Relaxed surfaces of TaSb2 (C2/m)

Miller indices refer to the conventional cell with roughly a = 10.2 Å, b = 3.6 Å, c = 8.3 Å, beta = 120.4°. A slab's termination, or an adsorbate's site, needn't be the most stable one. Unless it was free, the lattice is the bulk crystal's, which may come from another functional.

A (20-1) slab (8 Sb and 4 Ta atoms), relaxed in RPBE:
12
Lattice="3.72 0 0 1.86 7.3293 0 0 0 23.1796" pbc="T T F"
Sb 3.72 1.223 7.435
Sb 1.86 4.483 7.634
Ta 3.72 6.606 8.533
Ta 1.86 2.068 9.587
Sb 3.719 4.21 10.113
Sb 3.72 0.022 10.63
Sb 1.86 1.94 12.549
Sb 3.721 5.081 13.067
Ta 1.86 7.223 13.592
Ta 3.721 2.685 14.647
Sb 1.86 4.808 15.546
Sb 1.86 0.739 15.744

A (20-1) slab with O added as an adsorbate (1 O, 16 Sb and 8 Ta atoms), relaxed in RPBE with the first 12 atoms held:
25
Lattice="7.4401 0 0 1.86 7.3293 0 0 0 23.1796" pbc="T T F"
Sb 3.72 1.223 6.185
Sb 7.44 1.223 6.185
Sb 1.86 4.483 6.384
Sb 5.58 4.483 6.384
Ta 3.72 6.606 7.283
Ta 7.44 6.606 7.283
Ta 1.86 2.068 8.337
Ta 5.581 2.068 8.337
Sb 3.719 4.21 8.863
Sb 7.439 4.21 8.863
Sb 3.72 0.022 9.38
Sb 7.44 0.022 9.38
Sb 1.877 1.915 11.331
Sb 5.558 1.915 11.324
Sb 7.421 5.051 11.789
Sb 3.734 5.059 11.876
Ta 1.857 7.186 12.252
Ta 5.58 7.235 12.367
Ta 7.431 2.645 13.42
Ta 3.721 2.746 13.956
Sb 5.685 4.922 14.33
Sb 1.799 4.983 14.318
Sb 1.746 0.6 14.486
Sb 5.684 0.591 14.47
O 3.712 2.659 15.707

A (20-1) slab with O added as an adsorbate (1 O, 16 Sb and 8 Ta atoms), relaxed in RPBE with the first 12 atoms held:
25
Lattice="7.4401 0 0 1.86 7.3293 0 0 0 23.1796" pbc="T T F"
Sb 3.72 1.223 6.185
Sb 7.44 1.223 6.185
Sb 1.86 4.483 6.384
Sb 5.58 4.483 6.384
Ta 3.72 6.606 7.283
Ta 7.44 6.606 7.283
Ta 1.86 2.068 8.337
Ta 5.581 2.068 8.337
Sb 3.719 4.21 8.863
Sb 7.439 4.21 8.863
Sb 3.72 0.022 9.38
Sb 7.44 0.022 9.38
Sb 1.88 1.904 11.265
Sb 5.558 1.963 11.314
Sb 7.427 5.044 11.823
Sb 3.705 5.073 11.828
Ta 9.235 7.286 12.326
Ta 5.635 7.209 12.356
Ta 7.636 2.627 13.472
Ta 3.539 2.674 13.457
Sb 1.745 5.099 14.263
Sb 5.574 4.622 14.361
Sb 1.928 0.082 14.566
Sb 5.588 0.846 14.561
O 1.89 2.312 14.605

A (20-1) slab (16 Sb and 8 Ta atoms), relaxed in RPBE with the first 12 atoms held:
24
Lattice="7.4401 0 0 1.86 7.3293 0 0 0 23.1796" pbc="T T F"
Sb 3.72 1.223 6.185
Sb 7.44 1.223 6.185
Sb 1.86 4.483 6.384
Sb 5.58 4.483 6.384
Ta 3.72 6.606 7.283
Ta 7.44 6.606 7.283
Ta 1.86 2.068 8.337
Ta 5.581 2.068 8.337
Sb 3.719 4.21 8.863
Sb 7.439 4.21 8.863
Sb 3.72 0.022 9.38
Sb 7.44 0.022 9.38
Sb 1.857 1.941 11.299
Sb 5.579 1.941 11.299
Sb 3.717 5.082 11.821
Sb 7.438 5.082 11.82
Ta 1.858 7.226 12.345
Ta 5.579 7.227 12.345
Ta 3.714 2.685 13.394
Ta 7.435 2.686 13.393
Sb 1.855 4.812 14.296
Sb 5.575 4.811 14.297
Sb 1.856 0.743 14.497
Sb 5.577 0.743 14.497
